Relaxed crystal structures

KLi2Cu3As2 (R-3m), relaxed in r2SCAN:
{"group": "R-3m", "cell": {"a": 4.972, "c": 22.201}, "sites": [["K", "3a", 0, 0, 0], ["Li", "6c", 0, 0, 0.432], ["Cu", "9d", 0.5, 0, 0.5], ["As", "6c", 0, 0, 0.2508]]}

CsK2Cu3As2 (R-3m), relaxed in r2SCAN:
{"group": "R-3m", "cell": {"a": 5.865, "c": 20.946}, "sites": [["Cs", "3a", 0, 0, 0], ["K", "6c", 0, 0, 0.4118], ["Cu", "9d", 0.5, 0, 0.5], ["As", "6c", 0, 0, 0.2434]]}

Rb2K3AuAs2 (P63/mmc), relaxed in r2SCAN:
{"group": "P6_3/mmc", "cell": {"a": 5.773, "c": 19.959}, "sites": [["Rb", "4f", "1/3", "2/3", 0.0495], ["K", "2c", "1/3", "2/3", 0.25], ["K", "4e", 0, 0, 0.1523], ["Au", "2d", "1/3", "2/3", 0.75], ["As", "4f", "1/3", "2/3", 0.6254]]}

Rb2K3CuAs2 (P63/mmc), relaxed in r2SCAN:
{"group": "P6_3/mmc", "cell": {"a": 5.91, "c": 18.684}, "sites": [["Rb", "4e", 0, 0, 0.1459], ["K", "2c", "1/3", "2/3", 0.25], ["K", "4f", "1/3", "2/3", 0.0491], ["Cu", "2d", "1/3", "2/3", 0.75], ["As", "4f", "1/3", "2/3", 0.6264]]}
